Relaxed structures from a DFT study of HBr adsorbed on bare Mo(110)

They can include metastable forms and reference structures, such as a clean host or a free molecule. Learned potentials proposed many of the starting structures, and made any amorphous part.

A slab (BrHMo64), relaxed in r2SCAN+rVV10 with the first 32 atoms held:
66
Lattice="10.8912 0 0 -3.6304 10.2683 0 0 0 24" pbc="T T F"
Mo 0.908 1.284 5
Mo 3.63 1.284 5
Mo 6.353 1.284 5
Mo 9.076 1.284 5
Mo 0 3.851 5
Mo 2.723 3.851 5
Mo 5.446 3.851 5
Mo 8.168 3.851 5
Mo -0.908 6.418 5
Mo 1.815 6.418 5
Mo 4.538 6.418 5
Mo 7.261 6.418 5
Mo -1.815 8.985 5
Mo 0.908 8.985 5
Mo 3.63 8.985 5
Mo 6.353 8.985 5
Mo 0 0 7.223
Mo 2.723 0 7.223
Mo 5.446 0 7.223
Mo 8.168 0 7.223
Mo -0.908 2.567 7.223
Mo 1.815 2.567 7.223
Mo 4.538 2.567 7.223
Mo 7.261 2.567 7.223
Mo -1.815 5.134 7.223
Mo 0.908 5.134 7.223
Mo 3.63 5.134 7.223
Mo 6.353 5.134 7.223
Mo -2.723 7.701 7.223
Mo 0 7.701 7.223
Mo 2.723 7.701 7.223
Mo 5.446 7.701 7.223
Mo 3.632 8.987 9.449
Mo 0.906 1.284 9.456
Mo 3.629 1.283 9.45
Mo 6.351 1.284 9.455
Mo 9.074 1.281 9.457
Mo 2.725 3.85 9.457
Mo 8.17 3.85 9.456
Mo 0.002 3.853 9.455
Mo 5.447 3.85 9.45
Mo -0.909 6.419 9.456
Mo 1.814 6.417 9.453
Mo 4.528 6.424 9.459
Mo 7.261 6.416 9.45
Mo -1.816 8.986 9.45
Mo 0.917 8.977 9.459
Mo 6.355 8.983 9.455
Mo 0.003 0.003 11.591
Mo 2.723 -0.001 11.586
Mo 5.444 0.015 11.572
Mo 8.177 0.012 11.579
Mo -0.908 2.566 11.594
Mo 1.813 2.562 11.591
Mo 4.538 2.566 11.589
Mo 7.262 2.571 11.591
Mo 0.896 5.117 11.578
Mo 3.636 5.117 11.575
Mo 6.353 5.134 11.586
Mo 9.073 5.13 11.591
Mo -2.723 7.7 11.589
Mo -0.018 7.701 11.575
Mo 5.46 7.705 11.571
Mo 2.722 7.701 11.662
Br 2.581 7.488 14.387
H 3.365 8.578 14.917

A slab (BrHMo64), relaxed in r2SCAN+rVV10 with the first 32 atoms held:
66
Lattice="10.8912 0 0 -3.6304 10.2683 0 0 0 24" pbc="T T F"
Mo 0.908 1.284 5
Mo 3.63 1.284 5
Mo 6.353 1.284 5
Mo 9.076 1.284 5
Mo 0 3.851 5
Mo 2.723 3.851 5
Mo 5.446 3.851 5
Mo 8.168 3.851 5
Mo -0.908 6.418 5
Mo 1.815 6.418 5
Mo 4.538 6.418 5
Mo 7.261 6.418 5
Mo -1.815 8.985 5
Mo 0.908 8.985 5
Mo 3.63 8.985 5
Mo 6.353 8.985 5
Mo 0 0 7.223
Mo 2.723 0 7.223
Mo 5.446 0 7.223
Mo 8.168 0 7.223
Mo -0.908 2.567 7.223
Mo 1.815 2.567 7.223
Mo 4.538 2.567 7.223
Mo 7.261 2.567 7.223
Mo -1.815 5.134 7.223
Mo 0.908 5.134 7.223
Mo 3.63 5.134 7.223
Mo 6.353 5.134 7.223
Mo -2.723 7.701 7.223
Mo 0 7.701 7.223
Mo 2.723 7.701 7.223
Mo 5.446 7.701 7.223
Mo 2.721 3.848 9.449
Mo 0.909 1.286 9.456
Mo 3.632 1.283 9.455
Mo 6.355 1.284 9.45
Mo 9.077 1.282 9.456
Mo 8.169 3.85 9.45
Mo -0.002 3.852 9.455
Mo 5.436 3.858 9.459
Mo -0.908 6.419 9.45
Mo 1.825 6.411 9.459
Mo 4.539 6.418 9.453
Mo 7.262 6.416 9.456
Mo -1.817 8.985 9.456
Mo 0.907 8.985 9.45
Mo 3.628 8.985 9.456
Mo 6.351 8.982 9.455
Mo 0.001 0.001 11.594
Mo 5.446 0.001 11.589
Mo 8.171 0.004 11.591
Mo 1.806 2.555 11.579
Mo 4.539 2.552 11.572
Mo 7.26 2.568 11.586
Mo 9.981 2.564 11.591
Mo -1.815 5.135 11.589
Mo 0.893 5.13 11.571
Mo 6.372 5.134 11.575
Mo -2.719 7.705 11.591
Mo 0.001 7.701 11.586
Mo 2.717 7.719 11.575
Mo 5.458 7.718 11.578
Mo -0.909 10.264 11.591
Mo 3.631 5.134 11.662
Br 3.783 5.354 14.386
H 3.006 4.263 14.925

A slab (BrHMo64), relaxed in r2SCAN+rVV10 with the first 32 atoms held:
66
Lattice="10.8912 0 0 -3.6304 10.2683 0 0 0 24" pbc="T T F"
Mo 0.908 1.284 5
Mo 3.63 1.284 5
Mo 6.353 1.284 5
Mo 9.076 1.284 5
Mo 0 3.851 5
Mo 2.723 3.851 5
Mo 5.446 3.851 5
Mo 8.168 3.851 5
Mo -0.908 6.418 5
Mo 1.815 6.418 5
Mo 4.538 6.418 5
Mo 7.261 6.418 5
Mo -1.815 8.985 5
Mo 0.908 8.985 5
Mo 3.63 8.985 5
Mo 6.353 8.985 5
Mo 0 0 7.223
Mo 2.723 0 7.223
Mo 5.446 0 7.223
Mo 8.168 0 7.223
Mo -0.908 2.567 7.223
Mo 1.815 2.567 7.223
Mo 4.538 2.567 7.223
Mo 7.261 2.567 7.223
Mo -1.815 5.134 7.223
Mo 0.908 5.134 7.223
Mo 3.63 5.134 7.223
Mo 6.353 5.134 7.223
Mo -2.723 7.701 7.223
Mo 0 7.701 7.223
Mo 2.723 7.701 7.223
Mo 5.446 7.701 7.223
Mo 3.631 1.287 9.448
Mo -0.016 3.839 9.434
Mo 8.172 3.848 9.446
Mo 7.262 6.413 9.448
Mo 3.633 9.005 9.438
Mo 0.91 1.282 9.458
Mo 6.354 1.284 9.453
Mo 9.076 1.284 9.458
Mo 2.713 3.856 9.461
Mo 5.444 3.854 9.455
Mo -0.905 6.413 9.454
Mo 1.816 6.416 9.462
Mo 4.527 6.42 9.472
Mo -1.814 8.983 9.452
Mo 0.908 8.984 9.455
Mo 6.352 8.989 9.452
Mo 2.725 0.006 11.593
Mo 10.876 0.001 11.582
Mo -0.906 2.569 11.58
Mo 1.822 2.558 11.575
Mo 4.531 2.574 11.586
Mo 7.256 2.569 11.583
Mo -1.812 5.138 11.585
Mo 0.893 5.146 11.602
Mo 6.376 5.125 11.595
Mo -2.716 7.689 11.586
Mo -0.068 7.744 11.598
Mo 2.672 7.744 11.604
Mo 5.443 7.72 11.592
Mo 1.813 10.262 11.589
Mo 4.535 10.263 11.59
Mo 3.665 5.094 11.666
H 5.139 6.043 12.705
Br 2.255 6.095 13.706

A slab (BrHMo64), relaxed in rev-vdW-DF2 with the first 32 atoms held:
66
Lattice="10.9054 0 0 -3.6351 10.2817 0 0 0 24.0312" pbc="T T F"
Mo 0.909 1.286 5.007
Mo 3.635 1.286 5.007
Mo 6.361 1.286 5.007
Mo 9.088 1.286 5.007
Mo 0 3.856 5.007
Mo 2.727 3.856 5.007
Mo 5.453 3.856 5.007
Mo 8.179 3.856 5.007
Mo -0.909 6.426 5.007
Mo 1.817 6.426 5.007
Mo 4.544 6.426 5.007
Mo 7.27 6.426 5.007
Mo -1.817 8.997 5.007
Mo 0.909 8.997 5.007
Mo 3.635 8.997 5.007
Mo 6.361 8.997 5.007
Mo 0 0 7.232
Mo 2.727 0 7.232
Mo 5.453 0 7.232
Mo 8.179 0 7.232
Mo -0.909 2.57 7.232
Mo 1.817 2.57 7.232
Mo 4.544 2.57 7.232
Mo 7.27 2.57 7.232
Mo -1.817 5.141 7.232
Mo 0.909 5.141 7.232
Mo 3.635 5.141 7.232
Mo 6.361 5.141 7.232
Mo -2.727 7.711 7.232
Mo 0 7.711 7.232
Mo 2.727 7.711 7.232
Mo 5.453 7.711 7.232
Mo 0.91 1.288 9.468
Mo 3.636 1.285 9.464
Mo 6.36 1.286 9.463
Mo 9.086 1.282 9.468
Mo 2.727 3.848 9.465
Mo -0.004 3.854 9.46
Mo 5.446 3.859 9.465
Mo 8.181 3.854 9.463
Mo -0.912 6.429 9.458
Mo 1.822 6.426 9.472
Mo 4.537 6.425 9.472
Mo 7.275 6.422 9.456
Mo -1.818 8.997 9.464
Mo 0.916 8.992 9.466
Mo 3.633 9.006 9.459
Mo 6.363 8.996 9.467
Mo 0.001 0.009 11.605
Mo 8.18 0.006 11.602
Mo 1.816 2.563 11.604
Mo 4.543 2.572 11.602
Mo 7.268 2.573 11.6
Mo 9.996 2.565 11.602
Mo 0.876 5.122 11.568
Mo 3.677 5.125 11.639
Mo 6.379 5.146 11.6
Mo 9.077 5.143 11.606
Mo -2.711 7.707 11.606
Mo -0.02 7.709 11.604
Mo 2.69 7.727 11.639
Mo 5.484 7.727 11.563
Mo -0.906 10.279 11.601
Mo 1.821 10.278 11.602
Br 2.996 6.39 14.002
H 4.293 6.801 14.657

A slab (BrHMo64), relaxed in vdW-DF2 with the first 32 atoms held:
66
Lattice="11.1831 0 0 -3.7277 10.5435 0 0 0 24.6432" pbc="T T F"
Mo 0.932 1.318 5.134
Mo 3.727 1.318 5.134
Mo 6.523 1.318 5.134
Mo 9.319 1.318 5.134
Mo 0 3.954 5.134
Mo 2.796 3.954 5.134
Mo 5.592 3.954 5.134
Mo 8.387 3.954 5.134
Mo -0.932 6.59 5.134
Mo 1.864 6.59 5.134
Mo 4.66 6.59 5.134
Mo 7.456 6.59 5.134
Mo -1.864 9.226 5.134
Mo 0.932 9.226 5.134
Mo 3.727 9.226 5.134
Mo 6.523 9.226 5.134
Mo 0 0 7.417
Mo 2.796 0 7.417
Mo 5.592 0 7.417
Mo 8.387 0 7.417
Mo -0.932 2.636 7.417
Mo 1.864 2.636 7.417
Mo 4.66 2.636 7.417
Mo 7.456 2.636 7.417
Mo -1.864 5.272 7.417
Mo 0.932 5.272 7.417
Mo 3.727 5.272 7.417
Mo 6.523 5.272 7.417
Mo -2.796 7.907 7.417
Mo 0 7.907 7.417
Mo 2.796 7.907 7.417
Mo 5.592 7.907 7.417
Mo 0.93 1.319 9.71
Mo 3.726 1.318 9.706
Mo 6.522 1.319 9.71
Mo 9.317 1.314 9.711
Mo 0.002 3.957 9.71
Mo 2.797 3.953 9.711
Mo 5.593 3.953 9.706
Mo 8.389 3.953 9.71
Mo -0.933 6.591 9.711
Mo 1.865 6.591 9.713
Mo 4.65 6.596 9.714
Mo 7.456 6.588 9.706
Mo -1.865 9.227 9.706
Mo 0.941 9.219 9.714
Mo 3.727 9.225 9.71
Mo 6.525 9.225 9.71
Mo 0.003 0.002 11.899
Mo 2.795 0 11.896
Mo 5.591 0.016 11.881
Mo 8.395 0.011 11.892
Mo -0.932 2.635 11.903
Mo 1.861 2.632 11.9
Mo 4.659 2.635 11.9
Mo 7.457 2.639 11.899
Mo 0.921 5.256 11.892
Mo 3.731 5.253 11.883
Mo 6.524 5.271 11.896
Mo 9.317 5.268 11.9
Mo -2.796 7.907 11.9
Mo -0.019 7.905 11.883
Mo 5.607 7.913 11.881
Mo 2.797 7.909 11.965
Br 2.637 7.675 14.96
H 3.42 8.767 15.521

A slab (BrHMo64), relaxed in RPBE with the first 32 atoms held:
66
Lattice="10.9969 0 0 -3.6656 10.3679 0 0 0 24.2328" pbc="T T F"
Mo 0.917 1.297 5.049
Mo 3.665 1.297 5.049
Mo 6.415 1.297 5.049
Mo 9.164 1.297 5.049
Mo 0 3.888 5.049
Mo 2.749 3.888 5.049
Mo 5.499 3.888 5.049
Mo 8.247 3.888 5.049
Mo -0.917 6.48 5.049
Mo 1.833 6.48 5.049
Mo 4.582 6.48 5.049
Mo 7.331 6.48 5.049
Mo -1.833 9.072 5.049
Mo 0.917 9.072 5.049
Mo 3.665 9.072 5.049
Mo 6.415 9.072 5.049
Mo 0 0 7.293
Mo 2.749 0 7.293
Mo 5.499 0 7.293
Mo 8.247 0 7.293
Mo -0.917 2.592 7.293
Mo 1.833 2.592 7.293
Mo 4.582 2.592 7.293
Mo 7.331 2.592 7.293
Mo -1.833 5.184 7.293
Mo 0.917 5.184 7.293
Mo 3.665 5.184 7.293
Mo 6.415 5.184 7.293
Mo -2.749 7.776 7.293
Mo 0 7.776 7.293
Mo 2.749 7.776 7.293
Mo 5.499 7.776 7.293
Mo 3.666 1.295 9.547
Mo 6.414 1.297 9.546
Mo -0.003 3.887 9.544
Mo 5.491 3.892 9.549
Mo 8.248 3.887 9.545
Mo -0.92 6.482 9.54
Mo 7.336 6.476 9.539
Mo -1.833 9.072 9.546
Mo 3.664 9.079 9.544
Mo 6.416 9.071 9.55
Mo 0.918 1.299 9.551
Mo 9.162 1.293 9.55
Mo 2.75 3.884 9.551
Mo 1.836 6.48 9.555
Mo 4.575 6.48 9.556
Mo 0.925 9.066 9.552
Mo 0.003 0.009 11.697
Mo 8.249 0.007 11.694
Mo 1.83 2.586 11.698
Mo 4.582 2.592 11.695
Mo 7.33 2.594 11.694
Mo 10.078 2.587 11.696
Mo 0.883 5.164 11.662
Mo 3.698 5.174 11.734
Mo 6.429 5.187 11.691
Mo 9.154 5.186 11.698
Mo -2.736 7.772 11.698
Mo -0.018 7.774 11.696
Mo 2.721 7.787 11.74
Mo 5.529 7.79 11.658
Mo -0.914 10.366 11.694
Mo 1.835 10.366 11.695
Br 2.947 6.472 14.25
H 4.15 6.878 15.029

A slab (BrHMo64), relaxed in rev-vdW-DF2 with the first 32 atoms held:
66
Lattice="10.9054 0 0 -3.6351 10.2817 0 0 0 24.0312" pbc="T T F"
Mo 0.909 1.286 5.007
Mo 3.635 1.286 5.007
Mo 6.361 1.286 5.007
Mo 9.088 1.286 5.007
Mo 0 3.856 5.007
Mo 2.727 3.856 5.007
Mo 5.453 3.856 5.007
Mo 8.179 3.856 5.007
Mo -0.909 6.426 5.007
Mo 1.817 6.426 5.007
Mo 4.544 6.426 5.007
Mo 7.27 6.426 5.007
Mo -1.817 8.997 5.007
Mo 0.909 8.997 5.007
Mo 3.635 8.997 5.007
Mo 6.361 8.997 5.007
Mo 0 0 7.232
Mo 2.727 0 7.232
Mo 5.453 0 7.232
Mo 8.179 0 7.232
Mo -0.909 2.57 7.232
Mo 1.817 2.57 7.232
Mo 4.544 2.57 7.232
Mo 7.27 2.57 7.232
Mo -1.817 5.141 7.232
Mo 0.909 5.141 7.232
Mo 3.635 5.141 7.232
Mo 6.361 5.141 7.232
Mo -2.727 7.711 7.232
Mo 0 7.711 7.232
Mo 2.727 7.711 7.232
Mo 5.453 7.711 7.232
Mo 3.633 1.269 9.445
Mo 7.285 6.433 9.445
Mo 0.911 1.287 9.467
Mo 6.353 1.289 9.466
Mo 9.087 1.286 9.466
Mo 0.006 3.857 9.453
Mo 2.735 3.853 9.479
Mo 5.447 3.859 9.471
Mo 8.172 3.862 9.466
Mo -0.908 6.425 9.463
Mo 1.82 6.424 9.46
Mo 4.55 6.418 9.479
Mo -1.817 8.996 9.467
Mo 0.91 8.996 9.463
Mo 3.636 8.99 9.453
Mo 6.361 8.994 9.467
Mo 5.447 0.017 11.594
Mo 4.566 2.549 11.627
Mo 7.304 2.546 11.606
Mo -0.893 2.562 11.626
Mo 1.801 2.557 11.591
Mo 0.905 5.125 11.598
Mo 6.389 5.127 11.627
Mo 9.07 5.141 11.594
Mo 3.559 5.194 11.643
Mo -2.719 7.704 11.603
Mo 0.007 7.706 11.595
Mo 2.74 7.719 11.598
Mo 5.46 7.731 11.591
Mo -3.598 10.255 11.596
Mo -0.9 10.277 11.603
Mo 4.557 10.269 11.626
H 8.568 1.653 12.75
Br 4.907 4.241 13.715

A slab (BrHMo64), relaxed in vdW-DF2 with the first 32 atoms held:
66
Lattice="11.1831 0 0 -3.7277 10.5435 0 0 0 24.6432" pbc="T T F"
Mo 0.932 1.318 5.134
Mo 3.727 1.318 5.134
Mo 6.523 1.318 5.134
Mo 9.319 1.318 5.134
Mo 0 3.954 5.134
Mo 2.796 3.954 5.134
Mo 5.592 3.954 5.134
Mo 8.387 3.954 5.134
Mo -0.932 6.59 5.134
Mo 1.864 6.59 5.134
Mo 4.66 6.59 5.134
Mo 7.456 6.59 5.134
Mo -1.864 9.226 5.134
Mo 0.932 9.226 5.134
Mo 3.727 9.226 5.134
Mo 6.523 9.226 5.134
Mo 0 0 7.417
Mo 2.796 0 7.417
Mo 5.592 0 7.417
Mo 8.387 0 7.417
Mo -0.932 2.636 7.417
Mo 1.864 2.636 7.417
Mo 4.66 2.636 7.417
Mo 7.456 2.636 7.417
Mo -1.864 5.272 7.417
Mo 0.932 5.272 7.417
Mo 3.727 5.272 7.417
Mo 6.523 5.272 7.417
Mo -2.796 7.907 7.417
Mo 0 7.907 7.417
Mo 2.796 7.907 7.417
Mo 5.592 7.907 7.417
Mo 0.935 1.319 9.712
Mo 3.729 1.304 9.694
Mo 6.516 1.322 9.709
Mo 9.32 1.317 9.71
Mo 0.006 3.956 9.699
Mo 2.805 3.952 9.726
Mo 5.584 3.959 9.724
Mo 8.381 3.959 9.709
Mo -0.931 6.588 9.707
Mo 1.866 6.588 9.701
Mo 4.665 6.581 9.726
Mo 7.469 6.593 9.694
Mo -1.863 9.225 9.71
Mo 0.933 9.226 9.707
Mo 3.728 9.219 9.699
Mo 6.523 9.222 9.712
Mo 5.581 0.022 11.89
Mo -0.913 2.627 11.925
Mo 1.838 2.616 11.883
Mo 4.695 2.598 11.93
Mo 7.487 2.614 11.898
Mo 0.931 5.257 11.896
Mo 3.635 5.337 11.942
Mo 6.571 5.25 11.93
Mo 9.295 5.274 11.89
Mo -2.79 7.905 11.903
Mo 0.013 7.898 11.89
Mo 2.809 7.914 11.896
Mo 5.601 7.938 11.883
Mo -3.68 10.509 11.894
Mo -0.928 10.538 11.903
Mo 4.674 10.529 11.925
H 8.769 1.708 13.04
Br 4.989 4.38 14.128

A slab (BrHMo64), relaxed in RPBE with the first 32 atoms held:
66
Lattice="10.9969 0 0 -3.6656 10.3679 0 0 0 24.2328" pbc="T T F"
Mo 0.917 1.297 5.049
Mo 3.665 1.297 5.049
Mo 6.415 1.297 5.049
Mo 9.164 1.297 5.049
Mo 0 3.888 5.049
Mo 2.749 3.888 5.049
Mo 5.499 3.888 5.049
Mo 8.247 3.888 5.049
Mo -0.917 6.48 5.049
Mo 1.833 6.48 5.049
Mo 4.582 6.48 5.049
Mo 7.331 6.48 5.049
Mo -1.833 9.072 5.049
Mo 0.917 9.072 5.049
Mo 3.665 9.072 5.049
Mo 6.415 9.072 5.049
Mo 0 0 7.293
Mo 2.749 0 7.293
Mo 5.499 0 7.293
Mo 8.247 0 7.293
Mo -0.917 2.592 7.293
Mo 1.833 2.592 7.293
Mo 4.582 2.592 7.293
Mo 7.331 2.592 7.293
Mo -1.833 5.184 7.293
Mo 0.917 5.184 7.293
Mo 3.665 5.184 7.293
Mo 6.415 5.184 7.293
Mo -2.749 7.776 7.293
Mo 0 7.776 7.293
Mo 2.749 7.776 7.293
Mo 5.499 7.776 7.293
Mo 0.919 1.297 9.549
Mo 3.663 1.28 9.529
Mo 6.406 1.3 9.549
Mo 9.163 1.297 9.549
Mo 0.006 3.89 9.537
Mo 8.24 3.895 9.549
Mo -0.916 6.479 9.546
Mo 1.837 6.477 9.544
Mo 7.345 6.487 9.529
Mo -1.832 9.071 9.549
Mo 0.917 9.072 9.546
Mo 3.666 9.065 9.537
Mo 6.414 9.069 9.55
Mo 2.757 3.885 9.562
Mo 5.493 3.892 9.557
Mo 4.587 6.473 9.562
Mo 5.491 0.02 11.687
Mo -0.904 2.582 11.718
Mo 1.814 2.578 11.683
Mo 4.607 2.573 11.722
Mo 7.366 2.567 11.705
Mo 0.915 5.169 11.69
Mo 3.595 5.233 11.741
Mo 6.441 5.167 11.722
Mo 9.142 5.184 11.687
Mo -2.742 7.77 11.695
Mo 0.007 7.771 11.688
Mo 2.763 7.782 11.69
Mo 5.505 7.798 11.683
Mo -3.63 10.343 11.689
Mo -0.909 10.363 11.695
Mo 4.595 10.36 11.718
H 8.631 1.674 12.844
Br 4.941 4.282 13.855
